Relaxed structures from a DFT study of gaseous Cr(OH); name: hydroxochromium

They can include metastable forms and fragments. An ion may have rearranged or come apart. Learned potentials proposed many of the starting structures.

The neutral form of Cr(OH) (1 Cr, 1 H and 1 O atoms, sextet), relaxed in ωB97X-D3(BJ):
3
pbc="F F F"
Cr -0.665 0.461 -1.165
O 0.021 0.124 0.5
H 0.644 -0.585 0.666

The cation of Cr(OH) (1 Cr, 1 H and 1 O atoms, charge +1, quintet), relaxed in ωB97X-D3(BJ):
3
pbc="F F F"
Cr -0.672 0.438 -1.162
O 0.005 0.083 0.404
H 0.667 -0.521 0.757

The anion of Cr(OH) (1 Cr, 1 H and 1 O atoms, charge -1, quintet), relaxed in ωB97X-D3(BJ):
3
pbc="F F F"
Cr -0.656 0.462 -1.172
O 0.037 0.151 0.556
H 0.619 -0.613 0.617
